Relaxed structures: P42/mnm RuO2(101) on Pnma BaCO3(100)

2 cells of RuO2(101) on 1 of BaCO3(100), with [10-1] along [010]; the film is strained by −0.2% and −2.2% in the plane and +1.1% along its normal. The learned potential PET-MAD placed the film on the substrate, for up to three pairs of terminations. DFT then relaxed up to 6 Å on each side of the interface, with the rest of the substrate held and the rest of the film rigid, and the same atoms of each slab alone.

The interface (12 Ba, 12 C, 76 O and 20 Ru atoms), relaxed in r2SCAN+rVV10:
120
Lattice="5.3228 0 0 0 8.9186 0 0 0 44.8" pbc="T T F"
O 0.221 1.583 6.939
C 1.335 2.238 6.921
O 1.337 3.523 6.935
O 2.446 1.579 6.964
Ba 3.994 3.58 7.787
Ba 1.326 8.274 7.887
O 2.872 6.088 8.755
O 5.106 6.087 8.766
C 3.989 6.724 8.784
O 3.99 8.019 8.774
O 1.331 0.887 10.018
C 1.332 2.182 9.973
O 0.215 2.82 9.976
O 2.448 2.82 9.98
Ba 1.333 5.201 10.898
Ba 3.991 0.742 11.001
O 3.992 5.343 11.951
C 3.992 6.636 12
O 2.871 7.284 12.001
O 5.113 7.284 12.001
O 0.21 1.635 13.057
O 2.452 1.635 13.057
C 1.331 2.283 13.058
O 1.331 3.576 13.107
Ba 3.992 3.711 14.123
Ba 1.331 8.171 14.071
O 2.871 6.094 15.137
O 5.113 6.094 15.137
C 3.992 6.742 15.136
O 3.992 8.036 15.087
O 1.331 0.883 16.243
C 1.331 2.176 16.194
O 0.21 2.825 16.193
O 2.452 2.825 16.193
Ba 1.331 5.207 17.207
Ba 3.992 0.748 17.258
O 3.992 5.343 18.223
C 3.992 6.636 18.272
O 2.871 7.284 18.272
O 5.113 7.284 18.272
O 0.21 1.635 19.329
O 2.452 1.635 19.329
C 1.331 2.283 19.33
O 1.33 3.567 19.394
Ba 1.334 8.182 20.342
Ba 3.986 3.702 20.415
O 2.864 6.104 21.233
O 5.103 6.094 21.246
C 3.983 6.726 21.354
O 3.993 8.009 21.528
O 0.244 2.747 22.533
O 1.402 0.84 22.618
C 1.378 2.126 22.563
O 2.478 2.797 22.588
Ba 1.231 5.199 23.434
Ba 4.077 0.744 23.636
O 3.924 5.648 23.771
C 3.754 6.604 24.568
O 4.773 7.321 24.942
O 2.547 6.935 24.957
O 0.564 0.747 26.049
O 3.253 0.373 26.142
O 0.599 5.051 26.129
O 3.206 4.611 26.165
Ru 2.122 5.991 26.849
Ru 4.758 8.333 26.816
Ru 2.023 1.51 26.907
Ru 4.71 3.899 26.924
O 3.679 6.905 27.628
O 1.017 7.428 27.597
O 3.696 2.471 27.697
O 1.037 2.926 27.703
O 4.927 0.21 28.601
O 2.272 0.721 28.648
O 2.232 5.21 28.639
O 4.93 4.671 28.67
Ru 3.861 1.579 29.426
Ru 1.196 3.808 29.439
Ru 3.835 6.063 29.418
Ru 1.173 8.257 29.402
O 0.117 2.425 30.232
O 2.782 2.962 30.228
O 0.112 6.894 30.219
O 2.77 7.424 30.222
O 1.34 0.2 31.202
O 4.011 0.724 31.206
O 1.346 4.664 31.215
O 3.999 5.196 31.209
Ru 0.274 1.581 32.002
Ru 2.935 3.812 32.005
Ru 0.274 6.04 32.002
Ru 2.935 8.271 32.005
O 1.862 2.429 32.796
O 4.514 2.968 32.794
O 1.862 6.889 32.796
O 4.514 7.428 32.794
O 3.097 0.198 33.779
O 0.437 0.738 33.777
O 3.097 4.657 33.779
O 0.437 5.197 33.777
Ru 2.026 1.566 34.584
Ru 4.685 3.832 34.585
Ru 2.026 6.025 34.584
Ru 4.685 8.292 34.585
O 3.618 2.425 35.352
O 0.956 2.97 35.353
O 3.618 6.885 35.352
O 0.956 7.429 35.353
O 4.846 0.227 36.358
O 2.184 0.708 36.357
O 4.846 4.687 36.358
O 2.184 5.167 36.357
Ru 3.799 1.685 37.12
Ru 1.138 3.708 37.124
Ru 3.799 6.144 37.12
Ru 1.138 8.168 37.124
O 5.294 2.487 37.87
O 2.635 2.915 37.873
O 5.294 6.946 37.87
O 2.635 7.375 37.873

The strained slab of P42/mnm RuO2(101) alone (40 O and 20 Ru atoms), relaxed in r2SCAN+rVV10:
60
Lattice="5.3228 0 0 0 8.9186 0 0 0 25.6" pbc="T T F"
O 3.182 0.264 6.94
O 0.522 0.682 6.941
O 3.182 4.724 6.94
O 0.522 5.142 6.941
Ru 2.014 1.486 7.683
Ru 4.675 3.923 7.683
Ru 2.014 5.945 7.683
Ru 4.675 8.383 7.683
O 3.642 2.46 8.449
O 0.981 2.948 8.448
O 3.643 6.919 8.449
O 0.981 7.407 8.448
O 4.901 0.211 9.446
O 2.24 0.737 9.445
O 4.901 4.671 9.446
O 2.24 5.196 9.445
Ru 3.822 1.603 10.219
Ru 1.161 3.805 10.218
Ru 3.822 6.063 10.219
Ru 1.161 8.264 10.218
O 0.094 2.436 11.022
O 2.756 2.972 11.023
O 0.094 6.895 11.022
O 2.755 7.431 11.023
O 1.319 0.21 12.008
O 3.981 0.738 12.008
O 1.319 4.669 12.008
O 3.981 5.197 12.008
Ru 0.25 1.587 12.8
Ru 2.911 3.818 12.802
Ru 0.25 6.047 12.8
Ru 2.911 8.277 12.802
O 1.837 2.436 13.594
O 4.489 2.975 13.592
O 1.837 6.895 13.594
O 4.489 7.434 13.592
O 3.073 0.204 14.577
O 0.413 0.745 14.575
O 3.073 4.664 14.577
O 0.413 5.204 14.575
Ru 2.001 1.572 15.382
Ru 4.661 3.839 15.383
Ru 2.001 6.032 15.382
Ru 4.661 8.298 15.383
O 3.593 2.432 16.15
O 0.932 2.976 16.151
O 3.593 6.891 16.15
O 0.932 7.436 16.151
O 4.821 0.234 17.156
O 2.16 0.714 17.155
O 4.821 4.693 17.156
O 2.16 5.173 17.155
Ru 3.775 1.692 17.918
Ru 1.113 3.715 17.922
Ru 3.775 6.151 17.918
Ru 1.113 8.174 17.922
O 5.27 2.493 18.668
O 2.611 2.922 18.671
O 5.27 6.952 18.668
O 2.611 7.381 18.671
